Relaxed structures: Cmcm BaZnOS(010) on Amm2 BaTiO3(100)

2 cells of BaZnOS(010) on 3 of BaTiO3(100), with [100] along [011]; the film is strained by +2.1% and −1.2% in the plane and −0.6% along its normal. The learned potential PET-MAD placed the film on the substrate, for up to three pairs of terminations. DFT then relaxed up to 6 Å on each side of the interface, with the rest of the substrate held and the rest of the film rigid, and the same atoms of each slab alone.

The strained slab of Cmcm BaZnOS(010) alone (12 Ba, 12 O, 12 S and 12 Zn atoms), relaxed in r2SCAN+rVV10:
48
Lattice="4.0134 0 0 0.0317 12.0401 0 0 0 30.72" pbc="T T F"
S 2.233 1.103 6.558
S 2.25 7.123 6.558
Zn 0.227 1.103 7.689
Ba 2.244 4.112 7.719
Zn 0.243 7.123 7.689
Ba 2.259 10.133 7.72
O 0.23 2.64 8.985
O 0.24 5.586 8.985
O 0.247 8.659 8.985
O 0.255 11.606 8.985
Ba 2.233 1.103 10.303
Zn 0.236 4.113 10.288
Ba 2.248 7.123 10.303
Zn 0.251 10.133 10.289
S 2.242 4.113 11.459
S 2.258 10.133 11.459
S 0.228 1.104 12.883
S 0.244 7.124 12.883
Ba 0.236 4.113 13.997
Ba 0.252 10.133 13.997
Zn 2.234 1.103 14.08
Zn 2.25 7.123 14.08
O 2.244 5.616 15.345
O 2.26 11.636 15.345
O 2.24 2.604 15.355
O 2.256 8.624 15.355
Zn 2.242 4.113 16.618
Zn 2.258 10.133 16.618
Ba 0.228 1.103 16.701
Ba 0.244 7.123 16.701
S 0.236 4.114 17.816
S 0.252 10.134 17.816
S 2.234 1.104 19.263
S 2.25 7.124 19.263
Zn 0.227 1.103 20.431
Ba 2.246 4.115 20.403
Zn 0.243 7.123 20.431
Ba 2.262 10.135 20.403
O 0.23 2.579 21.732
O 0.233 5.642 21.721
O 0.246 8.599 21.732
O 0.249 11.662 21.721
Ba 2.236 1.101 22.992
Zn 0.233 4.113 23.02
Ba 2.252 7.121 22.992
Zn 0.249 10.133 23.02
S 2.241 4.114 24.158
S 2.257 10.134 24.158

The interface (27 Ba, 57 O, 12 S, 15 Ti and 12 Zn atoms), relaxed in r2SCAN+rVV10:
123
Lattice="4.0134 0 0 0.0317 12.0401 0 0 0 51.84" pbc="T T F"
O 2.101 0.146 6.696
O 0.157 2.097 6.694
O 2.112 4.159 6.696
O 0.167 6.111 6.694
O 2.122 8.173 6.696
O 0.178 10.124 6.694
Ti 1.956 1.95 6.815
Ti 1.967 5.963 6.815
Ti 1.977 9.977 6.815
Ba 0.008 0.006 8.612
Ba 0.019 4.019 8.612
Ba 0.029 8.033 8.612
O 2.075 2.068 8.694
O 2.085 6.081 8.694
O 2.096 10.095 8.694
O 2.066 0.1 10.681
Ti 1.951 1.947 10.697
O 0.108 2.064 10.681
O 2.077 4.114 10.681
Ti 1.962 5.961 10.697
O 0.118 6.078 10.681
O 2.088 8.127 10.681
Ti 1.972 9.974 10.697
O 0.129 10.091 10.681
Ba 0.005 0.005 12.662
O 2.067 2.062 12.662
Ba 0.016 4.019 12.662
O 2.078 6.075 12.662
Ba 0.026 8.032 12.662
O 2.088 10.088 12.662
O 2.055 0.081 14.648
Ti 1.97 1.965 14.648
O 0.087 2.055 14.648
O 2.066 4.095 14.648
Ti 1.981 5.979 14.648
O 0.097 6.069 14.648
O 2.077 8.108 14.648
Ti 1.992 9.992 14.648
O 0.108 10.082 14.648
Ba 0.005 0.005 16.633
O 2.067 2.062 16.633
Ba 0.016 4.019 16.633
O 2.078 6.075 16.633
Ba 0.026 8.032 16.633
O 2.088 10.088 16.633
O 2.055 0.081 18.619
Ti 1.97 1.965 18.619
O 0.087 2.055 18.619
O 2.066 4.095 18.619
Ti 1.981 5.979 18.619
O 0.097 6.069 18.619
O 2.077 8.108 18.619
Ti 1.992 9.992 18.619
O 0.108 10.082 18.619
O 2.073 2.065 20.561
Ba 0.02 4.037 20.57
O 2.075 6.091 20.608
Ba 0.029 8.036 20.608
O 2.084 10.066 20.616
Ba 0.041 12.031 20.572
O 2.052 0.058 22.581
O 0.071 2.043 22.557
Ti 1.996 1.979 22.573
O 2.062 4.085 22.576
Ti 1.997 5.991 22.664
O 0.087 6.066 22.653
O 2.075 8.095 22.7
Ti 2.005 10.018 22.673
O 0.099 10.073 22.66
O 2.075 2.071 24.429
Ba 0.025 3.964 24.447
Ba 0.011 0.068 24.457
O 2.081 5.976 24.577
Ba 0.021 8.026 24.568
O 2.092 10.178 24.585
S 1.971 1.98 27.542
S 1.994 8.004 27.562
Ba 1.986 5.005 28.649
Ba 2.003 10.999 28.648
Zn 3.98 1.98 28.68
Zn 4.002 8.002 28.693
O 3.978 0.434 29.944
O 3.986 3.525 29.944
O 3.999 6.46 29.95
O 4.006 9.537 29.957
Ba 1.977 1.981 31.273
Zn 3.993 4.988 31.253
Ba 1.996 8.003 31.291
Zn 4.009 11.014 31.255
S 1.987 4.992 32.428
S 2.002 11.013 32.43
S 3.985 1.983 33.858
S 4.001 8.003 33.858
Ba 3.993 4.991 34.972
Ba 4.009 11.012 34.972
Zn 1.979 1.982 35.055
Zn 1.994 8.002 35.055
O 1.973 0.475 36.32
O 1.984 3.482 36.33
O 1.989 6.495 36.32
O 2 9.503 36.33
Zn 1.987 4.992 37.593
Zn 2.003 11.012 37.593
Ba 3.985 1.982 37.676
Ba 4.001 8.002 37.676
S 3.993 4.993 38.791
S 4.009 11.013 38.791
S 1.979 1.983 40.238
S 1.995 8.003 40.238
Zn 3.985 1.982 41.406
Ba 1.99 4.994 41.378
Zn 4.001 8.002 41.406
Ba 2.006 11.014 41.378
O 3.975 0.501 42.696
O 3.988 3.458 42.707
O 3.991 6.521 42.696
O 4.004 9.478 42.707
Ba 1.98 1.98 43.967
Zn 3.991 4.992 43.995
Ba 1.996 8 43.967
Zn 4.006 11.012 43.995
S 1.985 4.993 45.133
S 2.001 11.013 45.133
